Relaxed structures from a DFT study of CH3CH2CH2CH3 adsorbed on Al/Ir-terminated IrAl(110)

They can include metastable forms and reference structures, such as a clean host or a free molecule. Learned potentials proposed many of the starting structures, and made any amorphous part.

A slab (Al32C4H10Ir32), relaxed in rev-vdW-DF2 with the first 32 atoms held:
78
Lattice="10.4141 0 0 -3.4714 9.8185 0 0 0 25" pbc="T T F"
Ir 0.868 1.227 6
Al 3.471 1.227 6
Ir 6.075 1.227 6
Al 8.678 1.227 6
Al 0 3.682 6
Ir 2.603 3.682 6
Al 5.207 3.682 6
Ir 7.81 3.682 6
Ir -0.868 6.136 6
Al 1.736 6.136 6
Ir 4.339 6.136 6
Al 6.943 6.136 6
Al -1.736 8.591 6
Ir 0.868 8.591 6
Al 3.471 8.591 6
Ir 6.075 8.591 6
Al 0 0 8.126
Ir 2.603 0 8.126
Al 5.207 0 8.126
Ir 7.81 0 8.126
Ir -0.868 2.455 8.126
Al 1.736 2.455 8.126
Ir 4.339 2.455 8.126
Al 6.943 2.455 8.126
Al -1.736 4.909 8.126
Ir 0.868 4.909 8.126
Al 3.471 4.909 8.126
Ir 6.075 4.909 8.126
Ir -2.603 7.364 8.126
Al 0 7.364 8.126
Ir 2.603 7.364 8.126
Al 5.207 7.364 8.126
Ir 0.876 1.222 10.204
Ir 6.076 1.228 10.196
Ir 2.602 3.684 10.197
Ir 7.813 3.68 10.197
Ir -0.871 6.137 10.199
Ir 4.335 6.139 10.198
Ir 0.86 8.597 10.203
Ir 6.076 8.589 10.198
Al 3.475 1.234 10.28
Al 8.679 1.228 10.278
Al 0 3.682 10.278
Al 5.208 3.685 10.271
Al 1.735 6.137 10.278
Al 6.938 6.131 10.274
Al -1.738 8.589 10.279
Al 3.471 8.591 10.278
Ir 2.604 0.006 12.297
Ir 7.812 0.001 12.281
Ir -0.865 2.453 12.282
Ir 4.35 2.472 12.279
Ir 0.865 4.91 12.282
Ir 6.069 4.904 12.282
Ir 2.598 7.368 12.282
Ir 7.798 7.351 12.28
Al 5.225 0.015 12.495
Al 1.742 2.476 12.506
Al 6.95 2.458 12.537
Al 3.469 4.918 12.537
Al 8.672 4.894 12.525
Al 0 7.349 12.486
Al 5.192 7.355 12.525
Al 6.928 9.817 12.49
H -0.819 9.743 14.58
H -2.443 7.696 14.95
H 4.28 1.554 15.519
H 1.541 9.75 15.563
H -0.018 7.673 15.675
C -0.632 9.741 15.696
C 4.196 0.553 15.97
C -2.159 7.725 16.021
H 2.028 0.548 16.112
C -0.761 8.306 16.197
H -2.227 6.694 16.401
H -2.915 8.333 16.543
H 4.371 0.651 17.053
H -0.475 8.276 17.265

A slab (Al32C4H10Ir32), relaxed in rev-vdW-DF2 with the first 32 atoms held:
78
Lattice="10.4141 0 0 -3.4714 9.8185 0 0 0 25" pbc="T T F"
Ir 0.868 1.227 6
Al 3.471 1.227 6
Ir 6.075 1.227 6
Al 8.678 1.227 6
Al 0 3.682 6
Ir 2.603 3.682 6
Al 5.207 3.682 6
Ir 7.81 3.682 6
Ir -0.868 6.136 6
Al 1.736 6.136 6
Ir 4.339 6.136 6
Al 6.943 6.136 6
Al -1.736 8.591 6
Ir 0.868 8.591 6
Al 3.471 8.591 6
Ir 6.075 8.591 6
Al 0 0 8.126
Ir 2.603 0 8.126
Al 5.207 0 8.126
Ir 7.81 0 8.126
Ir -0.868 2.455 8.126
Al 1.736 2.455 8.126
Ir 4.339 2.455 8.126
Al 6.943 2.455 8.126
Al -1.736 4.909 8.126
Ir 0.868 4.909 8.126
Al 3.471 4.909 8.126
Ir 6.075 4.909 8.126
Ir -2.603 7.364 8.126
Al 0 7.364 8.126
Ir 2.603 7.364 8.126
Al 5.207 7.364 8.126
Ir 0.866 1.229 10.197
Ir 6.076 1.225 10.197
Ir 2.602 3.681 10.196
Ir 7.803 3.687 10.204
Ir -0.869 6.139 10.198
Ir 4.346 6.131 10.203
Ir 0.872 8.589 10.198
Ir 6.078 8.591 10.198
Al 3.47 1.224 10.271
Al 8.678 1.228 10.278
Al -0.001 3.682 10.278
Al 5.203 3.676 10.28
Al 1.736 6.136 10.278
Al 6.945 6.139 10.279
Al -1.731 8.597 10.274
Al 3.472 8.591 10.278
Ir 2.609 0.005 12.282
Ir 7.813 0 12.282
Ir 4.328 2.438 12.279
Ir 9.544 2.456 12.282
Ir 0.866 4.908 12.281
Ir 6.075 4.904 12.296
Ir -2.592 7.377 12.28
Ir 2.608 7.359 12.282
Al 0.006 0.015 12.525
Al 6.936 2.434 12.508
Al 1.728 2.452 12.537
Al -1.722 4.911 12.491
Al 3.454 4.894 12.495
Al 0.014 7.372 12.525
Al 5.206 7.378 12.485
Al 1.738 9.81 12.536
H 6.019 4.999 14.591
H 7.627 7.061 14.953
H 4.388 3.376 15.532
H 3.643 4.994 15.539
H 5.185 7.083 15.628
C 5.814 5.021 15.703
C 4.458 4.386 15.968
C 7.32 7.055 16.018
H 6.623 4.411 16.145
C 5.922 6.467 16.178
H 7.371 8.095 16.374
H 8.068 6.465 16.57
H 4.268 4.305 17.05
H 5.614 6.517 17.238

A slab (Al32C4H10Ir32), relaxed in rev-vdW-DF2 with the first 32 atoms held:
78
Lattice="10.4141 0 0 -3.4714 9.8185 0 0 0 25" pbc="T T F"
Ir 0.868 1.227 6
Al 3.471 1.227 6
Ir 6.075 1.227 6
Al 8.678 1.227 6
Al 0 3.682 6
Ir 2.603 3.682 6
Al 5.207 3.682 6
Ir 7.81 3.682 6
Ir -0.868 6.136 6
Al 1.736 6.136 6
Ir 4.339 6.136 6
Al 6.943 6.136 6
Al -1.736 8.591 6
Ir 0.868 8.591 6
Al 3.471 8.591 6
Ir 6.075 8.591 6
Al 0 0 8.126
Ir 2.603 0 8.126
Al 5.207 0 8.126
Ir 7.81 0 8.126
Ir -0.868 2.455 8.126
Al 1.736 2.455 8.126
Ir 4.339 2.455 8.126
Al 6.943 2.455 8.126
Al -1.736 4.909 8.126
Ir 0.868 4.909 8.126
Al 3.471 4.909 8.126
Ir 6.075 4.909 8.126
Ir -2.603 7.364 8.126
Al 0 7.364 8.126
Ir 2.603 7.364 8.126
Al 5.207 7.364 8.126
Ir 0.869 1.228 10.196
Ir 6.083 1.223 10.204
Ir 2.606 3.68 10.197
Ir 7.809 3.684 10.197
Ir -0.872 6.139 10.198
Ir 4.336 6.137 10.199
Ir 0.869 8.589 10.198
Ir 6.067 8.597 10.203
Al 3.472 1.228 10.278
Al 8.682 1.234 10.28
Al 0.001 3.685 10.271
Al 5.207 3.682 10.278
Al 1.731 6.131 10.274
Al 6.942 6.137 10.278
Al -1.736 8.592 10.278
Al 3.469 8.589 10.279
Ir 2.605 0.001 12.281
Ir 7.811 0.006 12.297
Ir -0.857 2.472 12.279
Ir 4.342 2.453 12.282
Ir 0.862 4.904 12.282
Ir 6.072 4.91 12.282
Ir 2.591 7.351 12.28
Ir 7.805 7.368 12.282
Al 0.018 0.015 12.494
Al 1.743 2.458 12.537
Al 6.949 2.476 12.507
Al -1.738 4.918 12.537
Al 3.465 4.894 12.525
Al 5.207 7.349 12.486
Al -0.015 7.356 12.525
Al 1.721 9.817 12.491
H 4.394 9.743 14.582
H 2.78 7.688 14.953
H 9.495 1.552 15.519
H 6.765 9.751 15.543
H 5.217 7.666 15.642
C 4.593 9.73 15.696
C 9.42 0.547 15.962
C 3.08 7.704 16.019
H 7.255 0.528 16.127
C 4.478 8.289 16.183
H 3.022 6.668 16.386
H 2.329 8.302 16.561
H 9.605 0.636 17.045
H 4.78 8.248 17.245

A slab (Al32C4H10Ir32), relaxed in rev-vdW-DF2 with the first 32 atoms held:
78
Lattice="10.4141 0 0 -3.4714 9.8185 0 0 0 25" pbc="T T F"
Ir 0.868 1.227 6
Al 3.471 1.227 6
Ir 6.075 1.227 6
Al 8.678 1.227 6
Al 0 3.682 6
Ir 2.603 3.682 6
Al 5.207 3.682 6
Ir 7.81 3.682 6
Ir -0.868 6.136 6
Al 1.736 6.136 6
Ir 4.339 6.136 6
Al 6.943 6.136 6
Al -1.736 8.591 6
Ir 0.868 8.591 6
Al 3.471 8.591 6
Ir 6.075 8.591 6
Al 0 0 8.126
Ir 2.603 0 8.126
Al 5.207 0 8.126
Ir 7.81 0 8.126
Ir -0.868 2.455 8.126
Al 1.736 2.455 8.126
Ir 4.339 2.455 8.126
Al 6.943 2.455 8.126
Al -1.736 4.909 8.126
Ir 0.868 4.909 8.126
Al 3.471 4.909 8.126
Ir 6.075 4.909 8.126
Ir -2.603 7.364 8.126
Al 0 7.364 8.126
Ir 2.603 7.364 8.126
Al 5.207 7.364 8.126
Ir 0.866 1.228 10.198
Ir 6.075 1.227 10.197
Ir 2.603 3.683 10.197
Ir 7.812 3.68 10.199
Ir -0.867 6.136 10.198
Ir 4.339 6.136 10.198
Ir 0.868 8.591 10.197
Ir 6.075 8.591 10.197
Al 3.472 1.226 10.278
Al 8.677 1.225 10.278
Al 0 3.682 10.278
Al 5.207 3.682 10.275
Al 1.737 6.137 10.278
Al 6.942 6.137 10.278
Al -1.736 8.591 10.275
Al 3.471 8.59 10.276
Ir 4.34 2.457 12.279
Ir 9.545 2.452 12.285
Ir 0.87 4.911 12.283
Ir 6.074 4.905 12.279
Ir -2.601 7.366 12.279
Ir 2.605 7.366 12.281
Ir -0.871 9.815 12.279
Ir 4.335 9.813 12.28
Al 5.203 0 12.527
Al 6.939 2.449 12.518
Al 1.741 2.453 12.504
Al -1.738 4.914 12.505
Al 3.474 4.912 12.524
Al 0.003 7.367 12.526
Al 5.209 7.361 12.527
Al 6.939 9.813 12.521
H -0.867 2.7 15.028
H 0.801 4.482 15.171
H 1.652 2.063 15.284
H -1.734 5.092 15.337
C -0.763 3.249 15.992
H 7.55 3.872 15.966
C 1.733 2.773 16.127
H 2.743 3.21 16.092
C 0.643 3.837 16.062
C 8.555 4.302 16.099
H 9.522 2.488 16.782
H 0.723 4.509 16.936
H 1.652 2.176 17.049
H 8.581 4.804 17.079

A slab (Al32C4H10Ir32), relaxed in rev-vdW-DF2 with the first 32 atoms held:
78
Lattice="10.4141 0 0 -3.4714 9.8185 0 0 0 25" pbc="T T F"
Ir 0.868 1.227 6
Al 3.471 1.227 6
Ir 6.075 1.227 6
Al 8.678 1.227 6
Al 0 3.682 6
Ir 2.603 3.682 6
Al 5.207 3.682 6
Ir 7.81 3.682 6
Ir -0.868 6.136 6
Al 1.736 6.136 6
Ir 4.339 6.136 6
Al 6.943 6.136 6
Al -1.736 8.591 6
Ir 0.868 8.591 6
Al 3.471 8.591 6
Ir 6.075 8.591 6
Al 0 0 8.126
Ir 2.603 0 8.126
Al 5.207 0 8.126
Ir 7.81 0 8.126
Ir -0.868 2.455 8.126
Al 1.736 2.455 8.126
Ir 4.339 2.455 8.126
Al 6.943 2.455 8.126
Al -1.736 4.909 8.126
Ir 0.868 4.909 8.126
Al 3.471 4.909 8.126
Ir 6.075 4.909 8.126
Ir -2.603 7.364 8.126
Al 0 7.364 8.126
Ir 2.603 7.364 8.126
Al 5.207 7.364 8.126
Ir 0.856 1.235 10.206
Ir 6.073 1.227 10.196
Ir 2.603 3.685 10.198
Ir 7.822 3.673 10.206
Ir -0.865 6.136 10.198
Ir 4.344 6.134 10.197
Ir 0.864 8.594 10.197
Ir 6.076 8.589 10.196
Al 3.47 1.228 10.278
Al 8.673 1.219 10.282
Al 0.004 3.687 10.28
Al 5.208 3.682 10.278
Al 1.741 6.144 10.274
Al 6.944 6.135 10.278
Al -1.736 8.592 10.277
Al 3.469 8.587 10.27
Ir 2.599 0.003 12.282
Ir -0.868 2.452 12.303
Ir 4.339 2.456 12.282
Ir 0.883 4.929 12.28
Ir 6.08 4.904 12.283
Ir -2.601 7.364 12.282
Ir 2.609 7.371 12.282
Ir 4.324 9.796 12.279
Al 6.921 2.436 12.493
Al 1.756 2.461 12.479
Al -1.736 4.93 12.477
Al 3.488 4.921 12.528
Al 0.007 7.383 12.527
Al 5.209 7.352 12.54
Al 1.725 9.816 12.54
Al 6.933 9.792 12.493
H -0.817 2.522 14.435
H 0.677 4.639 14.949
C 9.433 2.436 15.562
H -0.053 0.472 15.694
H 8.426 1.997 15.655
H 8.651 4.44 15.652
H 1.091 1.815 15.895
C 0.366 4.578 16.011
C 0.066 1.481 16.117
C -0.968 3.848 16.143
H 0.296 5.609 16.386
H 1.173 4.072 16.561
H -0.03 1.396 17.212
H -1.256 3.789 17.209
